Relaxed structures from a DFT study of In at the coincidence interface of Cu(111) with N-terminated WC-type TaN(0001)

They can include metastable forms and reference structures, such as a clean host or a free molecule. Learned potentials proposed many of the starting structures, and made any amorphous part.

A slab (Cu84InN36Ta27), relaxed in r2SCAN with the first 30 atoms held:
148
Lattice="7.5849 4.3791 0 -7.5849 4.3791 0 0 0 35.15" pbc="T T F"
Ta 0.838 1.462 13.418
Ta -1.683 2.925 13.418
Ta 3.374 2.925 13.418
Ta -4.218 4.389 13.418
Ta 0.839 4.39 13.418
Ta 5.895 4.39 13.418
Ta -1.69 5.841 13.418
Ta 3.366 5.841 13.418
Ta 0.846 7.304 13.418
N -3.373 2.926 14.565
N 1.684 2.925 14.565
N -0.845 7.305 14.565
N -0.845 1.466 14.683
N -5.901 4.385 14.675
N -0.845 4.385 14.675
N 4.212 4.385 14.675
N -3.373 5.845 14.683
N 1.684 5.845 14.683
Cu 0.448 0.782 16.236
Cu -0.899 2.927 16.236
Cu 4.157 2.927 16.236
Cu -4.612 5.067 16.236
Cu 0.445 5.067 16.236
Cu 5.502 5.067 16.236
Cu -2.08 5.161 16.236
Cu 2.977 5.161 16.236
Cu 1.629 7.306 16.236
Cu -3.373 2.926 16.441
Cu 1.684 2.925 16.441
Cu -0.845 7.305 16.441
In 0.001 0.003 4.609
N -0.815 1.415 6.446
N -5.957 4.383 6.446
N -0.815 7.352 6.446
N -3.37 2.928 6.489
N 1.676 2.909 6.497
N -0.849 4.384 6.489
N 4.23 4.384 6.496
N -3.368 5.837 6.489
N 1.676 5.859 6.495
Ta -1.678 2.91 7.525
Ta 3.368 2.928 7.538
Ta -4.235 4.386 7.525
Ta 0.843 4.386 7.538
Ta 3.367 5.843 7.538
Ta -1.679 5.862 7.525
Ta 0.852 1.485 7.587
Ta 5.875 4.386 7.587
Ta 0.851 7.287 7.586
N -0.849 1.473 9.095
N -3.372 2.928 9.1
N 1.684 2.927 9.113
N -5.894 4.386 9.095
N -0.847 4.386 9.1
N 4.211 4.386 9.113
N -3.372 5.844 9.1
N 1.684 5.845 9.112
N -0.849 7.299 9.095
Ta 0.841 1.466 10.513
Ta -1.689 2.928 10.504
Ta 3.369 2.925 10.511
Ta -4.213 4.385 10.504
Ta 0.84 4.385 10.511
Ta 5.898 4.386 10.513
Ta -1.689 5.843 10.504
Ta 3.37 5.846 10.511
Ta 0.84 7.305 10.513
N -0.846 1.467 11.932
N -3.373 2.926 11.924
N 1.684 2.926 11.926
N -5.9 4.385 11.931
N -0.845 4.386 11.929
N 4.212 4.385 11.931
N -3.373 5.844 11.93
N 1.684 5.845 11.932
N -0.846 7.303 11.925
Cu -5.902 4.382 18.299
Cu -0.845 4.382 18.299
Cu 4.211 4.382 18.299
Cu -2.103 2.173 18.366
Cu 0.398 2.198 18.366
Cu 2.953 2.173 18.366
Cu -3.358 4.399 18.366
Cu 1.698 4.399 18.366
Cu 6.755 4.399 18.366
Cu -2.13 6.577 18.366
Cu 0.425 6.552 18.366
Cu 2.926 6.577 18.366
Cu -0.845 1.461 20.436
Cu 1.681 1.453 20.412
Cu -4.641 3.656 20.412
Cu -2.102 3.652 20.412
Cu 0.415 3.656 20.412
Cu 2.955 3.652 20.412
Cu 5.472 3.656 20.412
Cu -3.373 5.84 20.436
Cu -0.848 5.832 20.412
Cu 1.683 5.84 20.436
Cu 4.209 5.832 20.412
Cu 0.427 8.031 20.412
Cu 0.422 0.728 22.488
Cu -3.371 2.919 22.475
Cu -0.842 2.921 22.488
Cu 1.686 2.919 22.475
Cu 4.214 2.921 22.488
Cu -4.637 5.108 22.488
Cu -2.106 5.108 22.488
Cu 0.42 5.108 22.488
Cu 2.95 5.108 22.488
Cu 5.476 5.108 22.488
Cu -0.842 7.298 22.475
Cu 1.686 7.3 22.488
Cu -2.106 2.187 24.55
Cu 0.424 2.188 24.55
Cu 2.95 2.187 24.55
Cu -5.898 4.377 24.552
Cu -3.37 4.376 24.55
Cu -0.842 4.377 24.552
Cu 1.687 4.376 24.55
Cu 4.215 4.377 24.552
Cu 6.743 4.376 24.55
Cu -2.105 6.567 24.55
Cu 0.422 6.567 24.55
Cu 2.952 6.567 24.55
Cu -0.839 1.457 26.61
Cu 1.689 1.456 26.611
Cu -4.631 3.646 26.611
Cu -2.103 3.646 26.611
Cu 0.425 3.646 26.611
Cu 2.953 3.646 26.611
Cu 5.482 3.646 26.611
Cu -3.367 5.836 26.61
Cu -0.839 5.836 26.611
Cu 1.69 5.836 26.61
Cu 4.218 5.836 26.611
Cu 0.425 8.025 26.611
Cu 0.424 0.725 28.652
Cu -3.368 2.915 28.652
Cu -0.84 2.915 28.652
Cu 1.689 2.915 28.652
Cu 4.217 2.915 28.652
Cu -4.632 5.104 28.652
Cu -2.104 5.104 28.652
Cu 0.424 5.104 28.652
Cu 2.953 5.104 28.652
Cu 5.481 5.104 28.652
Cu -0.84 7.294 28.652
Cu 1.689 7.294 28.652

A slab (Cu83InN36Ta27), relaxed in r2SCAN with the first 30 atoms held:
147
Lattice="7.5849 4.3791 0 -7.5849 4.3791 0 0 0 35.15" pbc="T T F"
Ta 0.838 1.462 13.418
Ta -1.683 2.925 13.418
Ta 3.374 2.925 13.418
Ta -4.218 4.389 13.418
Ta 0.839 4.39 13.418
Ta 5.895 4.39 13.418
Ta -1.69 5.841 13.418
Ta 3.366 5.841 13.418
Ta 0.846 7.304 13.418
N -3.373 2.926 14.565
N 1.684 2.925 14.565
N -0.845 7.305 14.565
N -0.845 1.466 14.683
N -5.901 4.385 14.675
N -0.845 4.385 14.675
N 4.212 4.385 14.675
N -3.373 5.845 14.683
N 1.684 5.845 14.683
Cu 0.448 0.782 16.236
Cu -0.899 2.927 16.236
Cu 4.157 2.927 16.236
Cu -4.612 5.067 16.236
Cu 0.445 5.067 16.236
Cu 5.502 5.067 16.236
Cu -2.08 5.161 16.236
Cu 2.977 5.161 16.236
Cu 1.629 7.306 16.236
Cu -3.373 2.926 16.441
Cu 1.684 2.925 16.441
Cu -0.845 7.305 16.441
N -0.843 1.464 6.496
N -3.372 2.924 6.496
N 1.685 2.924 6.496
N -5.9 4.383 6.496
N -0.844 4.383 6.496
N 4.213 4.383 6.496
N -3.372 5.843 6.496
N 1.685 5.843 6.496
N -0.844 7.303 6.496
Ta 0.84 1.467 7.539
Ta -1.688 2.926 7.539
Ta 3.369 2.926 7.539
Ta -4.216 4.386 7.539
Ta 0.84 4.386 7.539
Ta 5.897 4.386 7.539
Ta -1.688 5.846 7.539
Ta 3.369 5.846 7.539
Ta 0.841 7.306 7.539
N -0.845 1.466 9.103
N -3.373 2.926 9.104
N 1.683 2.926 9.104
N -5.901 4.386 9.103
N -0.845 4.386 9.103
N 4.212 4.386 9.103
N -3.373 5.845 9.103
N 1.684 5.845 9.103
N -0.845 7.305 9.104
Ta 0.841 1.466 10.509
Ta -1.688 2.926 10.509
Ta 3.369 2.925 10.509
Ta -4.216 4.385 10.509
Ta 0.841 4.385 10.509
Ta 5.898 4.385 10.509
Ta -1.687 5.845 10.509
Ta 3.369 5.845 10.509
Ta 0.841 7.305 10.509
N -0.845 1.466 11.931
N -3.373 2.925 11.925
N 1.684 2.926 11.925
N -5.901 4.385 11.93
N -0.845 4.385 11.931
N 4.212 4.385 11.93
N -3.373 5.845 11.931
N 1.684 5.845 11.931
N -0.845 7.305 11.925
Cu -5.902 4.385 18.299
Cu -0.845 4.385 18.299
Cu 4.212 4.385 18.299
Cu -2.103 2.175 18.366
Cu 0.398 2.2 18.367
Cu 2.954 2.175 18.368
Cu -3.358 4.401 18.365
Cu 1.699 4.401 18.367
Cu 6.755 4.401 18.366
Cu -2.13 6.58 18.365
Cu 0.425 6.554 18.365
Cu 2.927 6.579 18.365
Cu -0.847 1.466 20.435
Cu 1.68 1.457 20.412
Cu -4.642 3.66 20.411
Cu -2.103 3.656 20.411
Cu 0.414 3.661 20.412
Cu 2.954 3.657 20.412
Cu 5.471 3.659 20.411
Cu -3.374 5.845 20.435
Cu -0.849 5.838 20.411
Cu 1.682 5.846 20.435
Cu 4.208 5.838 20.411
Cu 0.425 8.034 20.411
Cu 0.42 0.736 22.487
Cu -3.372 2.925 22.476
Cu -0.844 2.927 22.486
Cu 1.685 2.926 22.475
Cu 4.213 2.928 22.487
Cu -4.638 5.115 22.488
Cu -2.107 5.115 22.487
Cu 0.418 5.115 22.487
Cu 2.949 5.115 22.487
Cu 5.474 5.114 22.486
Cu -0.844 7.305 22.476
Cu 1.684 7.308 22.486
Cu 2.945 2.195 24.549
Cu -3.375 4.384 24.549
Cu 1.681 4.383 24.549
Cu 0.417 6.574 24.549
Cu -2.111 2.195 24.551
Cu 0.419 2.196 24.55
Cu -5.904 4.384 24.55
Cu -0.848 4.384 24.55
Cu 4.21 4.384 24.552
Cu 6.738 4.384 24.551
Cu -2.11 6.574 24.55
Cu 2.946 6.575 24.55
Cu -0.836 1.471 26.609
Cu 1.685 1.475 26.619
Cu -4.638 3.657 26.608
Cu -2.106 3.658 26.608
Cu 0.428 3.652 26.619
Cu 2.941 3.652 26.619
Cu 5.475 3.658 26.608
Cu -0.844 5.844 26.608
Cu 1.685 5.838 26.61
Cu 4.213 5.843 26.608
Cu -3.379 5.85 26.61
Cu 0.423 8.037 26.608
Cu -3.373 2.926 28.647
Cu -2.108 5.116 28.647
Cu 5.476 5.115 28.648
Cu -0.844 7.305 28.647
Cu 1.684 7.306 28.647
Cu 0.398 0.7 28.662
Cu -0.887 2.926 28.663
Cu 4.255 2.926 28.663
Cu -4.616 5.079 28.661
Cu 0.399 5.152 28.661
Cu 2.969 5.153 28.663
In 1.684 2.926 29.312

A slab (Cu84InN36Ta27), relaxed in r2SCAN with the first 30 atoms held:
148
Lattice="7.5849 4.3791 0 -7.5849 4.3791 0 0 0 35.15" pbc="T T F"
Ta 0.838 1.462 13.418
Ta -1.683 2.925 13.418
Ta 3.374 2.925 13.418
Ta -4.218 4.389 13.418
Ta 0.839 4.39 13.418
Ta 5.895 4.39 13.418
Ta -1.69 5.841 13.418
Ta 3.366 5.841 13.418
Ta 0.846 7.304 13.418
N -3.373 2.926 14.565
N 1.684 2.925 14.565
N -0.845 7.305 14.565
N -0.845 1.466 14.683
N -5.901 4.385 14.675
N -0.845 4.385 14.675
N 4.212 4.385 14.675
N -3.373 5.845 14.683
N 1.684 5.845 14.683
Cu 0.448 0.782 16.236
Cu -0.899 2.927 16.236
Cu 4.157 2.927 16.236
Cu -4.612 5.067 16.236
Cu 0.445 5.067 16.236
Cu 5.502 5.067 16.236
Cu -2.08 5.161 16.236
Cu 2.977 5.161 16.236
Cu 1.629 7.306 16.236
Cu -3.373 2.926 16.441
Cu 1.684 2.925 16.441
Cu -0.845 7.305 16.441
N -0.844 1.464 6.493
N -3.372 2.923 6.494
N 1.685 2.924 6.494
N -5.901 4.383 6.493
N -0.844 4.383 6.493
N 4.213 4.383 6.493
N -3.372 5.843 6.493
N 1.685 5.843 6.493
N -0.844 7.303 6.494
Ta 0.84 1.466 7.537
Ta -1.688 2.926 7.537
Ta 3.368 2.926 7.537
Ta -4.217 4.386 7.537
Ta 0.84 4.386 7.537
Ta 5.897 4.386 7.537
Ta -1.688 5.846 7.537
Ta 3.368 5.846 7.537
Ta 0.84 7.305 7.537
N -0.845 1.466 9.101
N -3.373 2.926 9.102
N 1.683 2.926 9.102
N -5.902 4.386 9.102
N -0.845 4.385 9.102
N 4.211 4.385 9.102
N -3.374 5.845 9.102
N 1.683 5.845 9.102
N -0.845 7.305 9.102
Ta 0.841 1.466 10.509
Ta -1.688 2.925 10.509
Ta 3.369 2.925 10.509
Ta -4.216 4.385 10.509
Ta 0.841 4.385 10.508
Ta 5.897 4.385 10.509
Ta -1.687 5.845 10.509
Ta 3.369 5.845 10.509
Ta 0.84 7.305 10.509
N -0.845 1.466 11.931
N -3.373 2.925 11.925
N 1.683 2.925 11.925
N -5.902 4.385 11.93
N -0.845 4.385 11.93
N 4.212 4.385 11.93
N -3.373 5.845 11.931
N 1.683 5.845 11.931
N -0.844 7.304 11.925
Cu -5.902 4.385 18.298
Cu -0.845 4.385 18.299
Cu 4.212 4.385 18.297
Cu -2.102 2.176 18.366
Cu 0.397 2.201 18.365
Cu 2.954 2.177 18.366
Cu -3.358 4.403 18.362
Cu 1.698 4.402 18.367
Cu 6.755 4.402 18.367
Cu -2.13 6.581 18.366
Cu 0.426 6.555 18.366
Cu 2.925 6.58 18.366
Cu -0.846 1.468 20.437
Cu 1.68 1.46 20.408
Cu -4.641 3.663 20.409
Cu -2.103 3.659 20.409
Cu 0.415 3.661 20.414
Cu 2.955 3.659 20.413
Cu 5.47 3.663 20.414
Cu -3.374 5.847 20.433
Cu -0.849 5.839 20.409
Cu 1.682 5.847 20.438
Cu 4.208 5.839 20.408
Cu 0.426 8.037 20.413
Cu 0.422 0.74 22.487
Cu -3.372 2.928 22.472
Cu -0.847 2.932 22.486
Cu 1.685 2.927 22.475
Cu 4.213 2.929 22.486
Cu -4.639 5.118 22.484
Cu -2.107 5.118 22.485
Cu 0.416 5.118 22.487
Cu 2.95 5.119 22.488
Cu 5.473 5.119 22.488
Cu -0.844 7.306 22.474
Cu 1.687 7.312 22.486
Cu 0.415 2.203 24.546
Cu 2.945 2.2 24.549
Cu -3.374 4.388 24.541
Cu 1.683 4.388 24.549
Cu 4.211 4.384 24.55
Cu 6.739 4.389 24.548
Cu -2.107 6.579 24.55
Cu 0.423 6.582 24.547
Cu -2.112 2.199 24.55
Cu -5.902 4.391 24.552
Cu -0.846 4.391 24.552
Cu 2.95 6.579 24.55
Cu -0.845 1.475 26.613
Cu 1.678 1.478 26.599
Cu -4.632 3.664 26.604
Cu -2.11 3.664 26.605
Cu 0.418 3.664 26.614
Cu 2.95 3.659 26.615
Cu 5.478 3.659 26.615
Cu -3.371 5.85 26.602
Cu 4.214 5.845 26.603
Cu -0.835 5.856 26.6
Cu 1.689 5.854 26.613
Cu 0.425 8.043 26.614
Cu -3.372 2.91 28.647
Cu -4.662 5.136 28.639
Cu -2.083 5.136 28.641
Cu 0.414 0.749 28.654
Cu -0.851 2.937 28.67
Cu 1.677 2.936 28.654
Cu 4.213 2.925 28.673
Cu 0.426 5.128 28.654
Cu 2.95 5.115 28.655
Cu 5.475 5.115 28.654
Cu -0.836 7.315 28.654
Cu 1.691 7.316 28.67
In -3.376 4.431 30.871

A slab (Cu83InN36Ta27), relaxed in r2SCAN with the first 30 atoms held:
147
Lattice="7.5849 4.3791 0 -7.5849 4.3791 0 0 0 35.15" pbc="T T F"
Ta 0.838 1.462 13.418
Ta -1.683 2.925 13.418
Ta 3.374 2.925 13.418
Ta -4.218 4.389 13.418
Ta 0.839 4.39 13.418
Ta 5.895 4.39 13.418
Ta -1.69 5.841 13.418
Ta 3.366 5.841 13.418
Ta 0.846 7.304 13.418
N -3.373 2.926 14.565
N 1.684 2.925 14.565
N -0.845 7.305 14.565
N -0.845 1.466 14.683
N -5.901 4.385 14.675
N -0.845 4.385 14.675
N 4.212 4.385 14.675
N -3.373 5.845 14.683
N 1.684 5.845 14.683
Cu 0.448 0.782 16.236
Cu -0.899 2.927 16.236
Cu 4.157 2.927 16.236
Cu -4.612 5.067 16.236
Cu 0.445 5.067 16.236
Cu 5.502 5.067 16.236
Cu -2.08 5.161 16.236
Cu 2.977 5.161 16.236
Cu 1.629 7.306 16.236
Cu -3.373 2.926 16.441
Cu 1.684 2.925 16.441
Cu -0.845 7.305 16.441
N -0.844 1.464 6.495
N -3.372 2.924 6.495
N 1.685 2.924 6.495
N -5.9 4.383 6.495
N -0.844 4.383 6.495
N 4.213 4.383 6.495
N -3.372 5.843 6.495
N 1.685 5.843 6.495
N -0.844 7.303 6.495
Ta 0.84 1.466 7.538
Ta -1.688 2.926 7.538
Ta 3.368 2.926 7.538
Ta -4.217 4.386 7.538
Ta 0.84 4.386 7.538
Ta 5.896 4.386 7.538
Ta -1.688 5.846 7.538
Ta 3.368 5.846 7.538
Ta 0.84 7.305 7.538
N -0.845 1.466 9.103
N -3.373 2.926 9.103
N 1.683 2.926 9.103
N -5.902 4.386 9.103
N -0.845 4.385 9.103
N 4.211 4.386 9.103
N -3.373 5.845 9.103
N 1.683 5.845 9.103
N -0.845 7.305 9.103
Ta 0.841 1.466 10.509
Ta -1.688 2.925 10.509
Ta 3.369 2.925 10.509
Ta -4.216 4.385 10.509
Ta 0.841 4.385 10.509
Ta 5.897 4.385 10.509
Ta -1.687 5.845 10.509
Ta 3.369 5.845 10.509
Ta 0.84 7.305 10.509
N -0.845 1.466 11.931
N -3.373 2.925 11.925
N 1.684 2.925 11.925
N -5.901 4.385 11.93
N -0.845 4.385 11.93
N 4.212 4.385 11.93
N -3.373 5.845 11.931
N 1.683 5.845 11.931
N -0.845 7.305 11.925
Cu -5.902 4.386 18.298
Cu -0.845 4.384 18.298
Cu 4.213 4.385 18.298
Cu -2.103 2.176 18.364
Cu 0.399 2.201 18.364
Cu 2.955 2.176 18.367
Cu -3.359 4.402 18.367
Cu 1.7 4.402 18.366
Cu 6.756 4.401 18.364
Cu -2.129 6.578 18.367
Cu 0.426 6.554 18.367
Cu 2.926 6.581 18.367
Cu -0.843 1.468 20.428
Cu 1.683 1.462 20.41
Cu -4.644 3.665 20.413
Cu -2.102 3.658 20.409
Cu 0.419 3.662 20.409
Cu 2.961 3.661 20.413
Cu 5.474 3.661 20.409
Cu -3.372 5.847 20.441
Cu -0.846 5.833 20.413
Cu 1.685 5.847 20.441
Cu 4.21 5.84 20.409
Cu 0.427 8.036 20.409
Cu 0.425 0.738 22.479
Cu -3.381 2.936 22.466
Cu -0.841 2.932 22.478
Cu 1.701 2.936 22.467
Cu 4.224 2.933 22.495
Cu -4.64 5.123 22.495
Cu -2.106 5.11 22.495
Cu 0.424 5.11 22.495
Cu 2.958 5.123 22.495
Cu 5.478 5.117 22.479
Cu -0.84 7.293 22.466
Cu 1.681 7.312 22.494
Cu -2.146 2.219 24.511
Cu 0.457 2.219 24.509
Cu 6.74 4.343 24.511
Cu 2.961 2.206 24.561
Cu -5.906 4.389 24.569
Cu -3.387 4.394 24.561
Cu -0.845 4.381 24.569
Cu 1.698 4.393 24.561
Cu 4.216 4.389 24.569
Cu -2.107 6.561 24.561
Cu 0.418 6.56 24.561
Cu 2.935 6.586 24.561
Cu 1.759 1.466 26.648
Cu 5.441 3.599 26.649
Cu -4.63 3.657 26.644
Cu -2.138 3.722 26.647
Cu 0.456 3.723 26.648
Cu 2.947 3.657 26.643
Cu -3.369 5.848 26.642
Cu 1.687 5.85 26.642
Cu 4.144 5.846 26.649
Cu -0.841 5.853 26.643
Cu 0.461 7.979 26.647
In -0.841 1.47 26.691
Cu -3.357 2.923 28.705
Cu 1.675 2.922 28.705
Cu 4.197 2.922 28.707
Cu -4.618 5.107 28.708
Cu -2.103 5.139 28.707
Cu 0.421 5.139 28.707
Cu 2.935 5.107 28.707
Cu -0.84 7.323 28.705
Cu 1.706 7.301 28.707
Cu 0.47 0.714 28.835
Cu -0.841 2.983 28.835
Cu 5.434 5.093 28.835
